Relaxed structures from a DFT study of NiCp2 adsorbed on a free monolayer of MoS2

They can include metastable forms and reference structures, such as a clean host or a free molecule. Learned potentials proposed many of the starting structures, and made any amorphous part.

A slab (C10H10Mo16NiS32, net moment 2 μB), relaxed in r2SCAN+rVV10 with the first atom held:
69
Lattice="12.6927 0 0 -6.3464 10.9922 0 0 0 24" pbc="T T F"
S 1.587 0.916 5
S 4.762 0.913 5.006
S 7.933 0.913 5.01
S 11.104 0.913 5.006
S 0 3.665 5.006
S 3.172 3.666 5.006
S 6.346 3.663 5.009
S 9.519 3.662 5.009
S -1.586 6.412 5.01
S 1.586 6.411 5.012
S 4.759 6.412 5.01
S 7.933 6.411 5.009
S -3.171 9.158 5.006
S 0.001 9.158 5.012
S 3.172 9.158 5.012
S 6.344 9.158 5.006
Mo 0 1.831 6.557
Mo 3.174 1.831 6.557
Mo 6.346 1.83 6.563
Mo 9.52 1.83 6.564
Mo -1.586 4.579 6.563
Mo 1.586 4.577 6.565
Mo 4.759 4.579 6.563
Mo 7.933 4.579 6.565
Mo -3.173 7.327 6.564
Mo 0 7.326 6.567
Mo 3.173 7.326 6.567
Mo 6.346 7.327 6.564
Mo -4.76 10.076 6.557
Mo -1.588 10.075 6.565
Mo 1.587 10.075 6.567
Mo 4.76 10.075 6.564
S 1.587 0.916 8.108
S 4.756 0.916 8.118
S 7.933 0.916 8.121
S 11.111 0.916 8.118
S -0.001 3.658 8.119
S 3.174 3.658 8.119
S 6.345 3.662 8.119
S 9.52 3.662 8.119
S -1.588 6.41 8.121
S 1.586 6.408 8.122
S 4.761 6.41 8.121
S 7.933 6.412 8.12
S -3.178 9.162 8.119
S -0.002 9.16 8.122
S 3.175 9.16 8.122
S 6.35 9.162 8.119
C 2.77 1.535 11.145
H 3.764 1.957 11.125
C 1.552 2.267 11.13
H 1.458 3.342 11.097
C 1.035 0.028 11.237
C 2.451 0.151 11.21
C 0.479 1.335 11.188
H -0.573 1.579 11.204
H -3.186 10.331 11.248
H 6.826 10.096 11.297
Ni 1.681 1.138 12.973
H 1.549 3.494 14.646
C 2.826 1.663 14.726
H -0.515 1.772 14.748
H 3.827 2.064 14.678
C 1.622 2.419 14.709
C 1.061 0.192 14.813
C 2.479 0.287 14.79
C 0.532 1.509 14.763
H -5.859 10.271 14.843
H -3.176 10.451 14.799

A slab (C10H10Mo16NiS32, net moment 2 μB), relaxed in r2SCAN+rVV10 with the first atom held:
69
Lattice="12.6927 0 0 -6.3464 10.9922 0 0 0 24" pbc="T T F"
S 1.587 0.916 5
S 4.759 0.917 5.002
S 7.93 0.917 5.001
S 11.104 0.917 4.997
S -0.001 3.666 4.999
S 3.173 3.666 4.998
S 6.347 3.665 5.001
S 9.518 3.667 5
S -1.588 6.415 5.003
S 1.585 6.415 5.001
S 4.759 6.415 5.001
S 7.932 6.414 5.003
S -3.174 9.161 5.004
S -0.002 9.162 5.003
S 3.171 9.161 5.001
S 6.346 9.161 5.001
Mo -0.001 1.833 6.553
Mo 3.172 1.834 6.555
Mo 6.345 1.834 6.557
Mo 9.518 1.834 6.554
Mo -1.588 4.582 6.555
Mo 1.586 4.582 6.554
Mo 4.76 4.583 6.554
Mo 7.931 4.582 6.557
Mo -3.174 7.33 6.559
Mo -0.001 7.33 6.558
Mo 3.173 7.33 6.557
Mo 6.345 7.33 6.558
Mo -4.761 10.078 6.557
Mo -1.588 10.078 6.559
Mo 1.586 10.078 6.557
Mo 4.758 10.077 6.554
S 1.585 0.919 8.111
S 4.758 0.919 8.113
S 7.933 0.919 8.112
S 11.103 0.916 8.104
S -0.001 3.664 8.108
S 3.175 3.668 8.105
S 6.344 3.667 8.112
S 9.519 3.665 8.111
S -1.587 6.412 8.113
S 1.586 6.413 8.112
S 4.759 6.413 8.112
S 7.931 6.413 8.113
S -3.175 9.162 8.114
S 0 9.162 8.113
S 3.173 9.162 8.112
S 6.344 9.163 8.112
H 11.161 2.64 10.612
H 1.573 4.436 10.577
H -0.174 0.315 10.725
H 2.914 2.1 10.69
C 11.461 2.122 11.51
C 2.596 2.692 11.535
C 1.888 3.926 11.475
C -0.514 0.895 11.57
Ni 0.671 2.451 12.488
C -1.461 2.562 12.839
C 1.643 4.356 12.805
C -0.305 0.575 12.938
C 2.791 2.365 12.903
H -1.966 3.471 13.128
H 1.112 5.25 13.094
H 3.283 1.48 13.279
H -6.124 10.704 13.313
C -0.886 1.607 13.723
C 2.199 3.39 13.688
H -0.88 1.664 14.8
H 2.164 3.423 14.766

A slab (C10H10Mo16NiS32, net moment 2 μB), relaxed in r2SCAN+rVV10 with the first atom held:
69
Lattice="12.6927 0 0 -6.3464 10.9922 0 0 0 24" pbc="T T F"
S 1.587 0.916 5
S 4.76 0.92 5
S 7.934 0.921 5
S 11.106 0.917 5
S 0.001 3.666 4.997
S 3.175 3.666 5.001
S 6.347 3.667 5.002
S 9.519 3.667 5.001
S -1.587 6.415 4.998
S 1.588 6.415 4.998
S 4.761 6.414 5.002
S 7.933 6.414 5.002
S -3.174 9.162 5
S 0.001 9.164 4.996
S 3.175 9.162 5
S 6.347 9.162 5.002
Mo 0 1.833 6.553
Mo 3.173 1.834 6.556
Mo 6.347 1.835 6.556
Mo 9.521 1.835 6.556
Mo -1.585 4.582 6.553
Mo 1.587 4.582 6.553
Mo 4.76 4.583 6.557
Mo 7.934 4.583 6.558
Mo -3.173 7.331 6.555
Mo 0.001 7.331 6.552
Mo 3.174 7.331 6.555
Mo 6.347 7.331 6.558
Mo -4.76 10.078 6.557
Mo -1.586 10.08 6.552
Mo 1.588 10.08 6.552
Mo 4.761 10.079 6.556
S 1.586 0.919 8.111
S 4.76 0.917 8.111
S 7.934 0.917 8.111
S 11.108 0.919 8.111
S 0.001 3.663 8.104
S 3.172 3.666 8.112
S 6.347 3.666 8.112
S 9.522 3.667 8.112
S -1.584 6.416 8.108
S 1.586 6.415 8.108
S 4.759 6.415 8.113
S 7.935 6.415 8.113
S -3.171 9.163 8.111
S 0.001 9.166 8.102
S 3.172 9.163 8.11
S 6.347 9.163 8.113
H -1.325 4.71 10.604
H 1.37 4.694 10.645
H -1.306 8.287 10.643
H 1.389 8.269 10.678
C -0.702 4.687 11.485
C 0.721 4.679 11.507
C -0.681 8.285 11.523
C 0.742 8.275 11.542
Ni 0.007 6.472 12.481
C -1.161 4.686 12.828
C 1.139 4.669 12.864
C -1.137 8.265 12.866
C 1.163 8.252 12.898
H -2.192 4.708 13.145
H 2.16 4.677 13.212
H 2.185 8.225 13.244
H -2.168 8.25 13.185
C -0.023 4.678 13.681
C 0.002 8.242 13.717
H -0.041 4.691 14.76
H -0.013 8.208 14.796
